Relaxed structures: P63/mmc Ti(0001) on Pm-3m HfRu(111)

7 cells of Ti(0001) on 3 of HfRu(111), with [5-4-10] along [1-21]; the film is strained by +1.7% and +1.7% in the plane and −1.0% along its normal. The learned potential PET-MAD placed the film on the substrate, for up to three pairs of terminations. DFT then relaxed up to 6 Å on each side of the interface, with the rest of the substrate held and the rest of the film rigid, and the same atoms of each slab alone.

The interface (Hf21Ru21Ti35), relaxed in r2SCAN+rVV10:
77
Lattice="0 7.886 0 -6.8294 -3.943 0 0 0 35.84" pbc="T T F"
Hf -6.827 -1.317 6.559
Hf -4.551 2.626 6.559
Hf -2.274 6.569 6.559
Ru -6.826 1.313 7.482
Ru -2.273 1.313 7.482
Ru -4.55 5.256 7.482
Hf -4.552 -0.002 8.244
Hf -6.828 3.941 8.244
Hf -2.275 3.941 8.244
Ru -4.552 2.628 9.226
Ru 0.001 2.628 9.226
Ru -2.276 6.571 9.226
Hf -6.829 1.313 10.157
Hf -2.276 1.313 10.157
Hf -4.552 5.256 10.157
Ru -4.553 0 11.105
Ru 0 0 11.105
Ru -2.276 3.942 11.105
Hf -2.276 -1.314 12.049
Hf -4.553 2.629 12.049
Hf 0 2.629 12.049
Ru -4.553 -2.629 12.978
Ru -2.276 1.314 12.978
Ru 0 5.257 12.978
Hf -4.552 -0.002 13.907
Hf -0.001 0.001 13.907
Hf -2.274 3.944 13.907
Ru -6.828 -1.314 14.833
Ru -2.275 -1.314 14.811
Ru -4.552 2.629 14.833
Hf -6.797 1.32 15.754
Hf -2.296 1.339 15.754
Hf -4.562 5.228 15.754
Ru -4.546 0.009 16.684
Ru -6.823 3.936 16.685
Ru -2.284 3.943 16.685
Hf -2.275 6.572 17.542
Hf -6.826 -1.313 17.636
Hf -4.55 2.629 17.838
Ru -2.282 1.305 18.434
Ru -4.537 5.254 18.434
Ru -0.001 5.272 18.435
Ti -4.268 -0.403 19.617
Ti -0.482 -0.039 19.61
Ti -2.064 4.389 19.613
Ti -6.827 -1.31 20.498
Ti -6.052 1.509 20.606
Ti -2.826 1.89 20.605
Ti -4.769 4.495 20.607
Ti -2.274 -1.305 22.384
Ti -5.147 -1.703 22.627
Ti -4.213 0.891 22.619
Ti -1.177 1.381 22.629
Ti -6.231 3.216 22.615
Ti -3.204 3.798 22.616
Ti -0.49 4.286 22.63
Ti -6.825 -1.308 24.831
Ti -3.898 -0.744 24.831
Ti -0.971 -0.181 24.831
Ti -5.849 1.509 24.831
Ti -2.922 2.072 24.831
Ti -4.873 4.325 24.831
Ti -1.947 4.889 24.831
Ti -5.197 -1.87 27.168
Ti -2.27 -1.307 27.168
Ti -4.221 0.946 27.168
Ti -1.295 1.51 27.168
Ti -6.173 3.2 27.168
Ti -3.246 3.763 27.168
Ti -0.319 4.326 27.168
Ti -6.819 -1.297 29.313
Ti -3.892 -0.734 29.313
Ti -0.965 -0.17 29.313
Ti -5.843 1.519 29.313
Ti -2.916 2.083 29.313
Ti -4.868 4.336 29.313
Ti -1.941 4.899 29.313

The strained slab of P63/mmc Ti(0001) alone (Ti35), relaxed in r2SCAN+rVV10:
35
Lattice="0 7.886 0 -6.8294 -3.943 0 0 0 22.4" pbc="T T F"
Ti -6.822 -1.291 6.746
Ti -3.896 -0.725 6.744
Ti -0.965 -0.167 6.745
Ti -5.843 1.524 6.745
Ti -2.919 2.086 6.747
Ti -4.871 4.341 6.75
Ti -1.944 4.906 6.745
Ti -5.194 -1.852 8.872
Ti -2.27 -1.29 8.871
Ti -4.219 0.963 8.874
Ti -1.29 1.523 8.871
Ti -6.171 3.213 8.874
Ti -3.24 3.778 8.872
Ti -0.317 4.343 8.871
Ti -6.817 -1.292 11.2
Ti -3.89 -0.729 11.2
Ti -0.964 -0.165 11.2
Ti -5.842 1.525 11.2
Ti -2.915 2.088 11.2
Ti -4.866 4.341 11.2
Ti -1.939 4.904 11.2
Ti -5.19 -1.854 13.536
Ti -2.263 -1.291 13.536
Ti -4.214 0.962 13.536
Ti -1.287 1.526 13.536
Ti -6.165 3.215 13.536
Ti -3.239 3.779 13.536
Ti -0.312 4.342 13.536
Ti -6.811 -1.281 15.682
Ti -3.885 -0.718 15.682
Ti -0.958 -0.154 15.682
Ti -5.836 1.535 15.682
Ti -2.909 2.099 15.682
Ti -4.86 4.352 15.682
Ti -1.933 4.915 15.682

The interface (Hf21Ru21Ti35), relaxed in r2SCAN+rVV10:
77
Lattice="0 7.886 0 -6.8294 -3.943 0 0 0 35.84" pbc="T T F"
Ru -6.827 1.306 6.63
Ru -2.274 1.306 6.63
Ru -4.551 5.249 6.63
Hf -4.551 -0.005 7.281
Hf -6.828 3.938 7.281
Hf -2.275 3.938 7.281
Ru -6.828 -1.316 8.273
Ru -4.551 2.627 8.273
Ru -2.275 6.57 8.273
Hf -6.828 1.312 9.127
Hf -2.275 1.312 9.127
Hf -4.551 5.255 9.127
Ru -4.552 -0.001 10.095
Ru -6.828 3.942 10.095
Ru -2.275 3.942 10.095
Hf -6.829 -1.316 10.993
Hf -4.552 2.627 10.993
Hf -2.276 6.57 10.993
Ru -4.553 -2.629 11.96
Ru -2.276 1.314 11.96
Ru 0 5.257 11.96
Hf -4.553 0 12.889
Hf 0 0 12.889
Hf -2.276 3.943 12.889
Ru -4.551 2.629 13.818
Ru 0 2.629 13.819
Ru -2.276 6.57 13.818
Hf -2.274 1.316 14.741
Hf -4.552 5.256 14.741
Hf -0.002 5.258 14.741
Ru -4.552 0.001 15.641
Ru 0.001 0 15.654
Ru -2.276 3.943 15.677
Hf -4.542 2.648 16.612
Hf -0.02 2.629 16.612
Hf -2.265 6.554 16.612
Ru -2.263 1.325 17.536
Ru -4.549 5.243 17.536
Ru -0.014 5.263 17.537
Hf -4.551 0.003 18.367
Hf -6.828 3.942 18.473
Hf -2.276 3.944 18.584
Ti -6.676 -1.395 19.829
Ti -2.28 -1.143 19.833
Ti -4.698 2.542 19.833
Ti -2.247 1.449 20.13
Ti -4.447 5.172 20.128
Ti -0.125 5.208 20.13
Ti -4.55 0.002 20.967
Ti -6.826 3.942 21.501
Ti -0.869 2.874 22.447
Ti -3.898 3.264 22.448
Ti -2.048 5.694 22.449
Ti -4.91 -1.921 22.66
Ti -2.706 0.648 22.659
Ti -6.032 1.273 22.66
Ti -6.5 -2.253 24.725
Ti -1.622 -0.564 24.725
Ti -4.549 0 24.725
Ti -2.598 2.253 24.725
Ti -5.525 2.816 24.725
Ti -0.647 4.506 24.725
Ti -3.574 5.069 24.725
Ti -4.876 -1.691 27.061
Ti -2.925 0.562 27.061
Ti -5.851 1.125 27.061
Ti -0.973 2.815 27.061
Ti -3.9 3.379 27.061
Ti -6.827 3.942 27.061
Ti -1.949 5.632 27.061
Ti -6.513 -2.253 29.207
Ti -1.634 -0.563 29.207
Ti -4.561 0 29.207
Ti -2.61 2.253 29.207
Ti -5.537 2.816 29.207
Ti -0.659 4.506 29.207
Ti -3.586 5.069 29.207
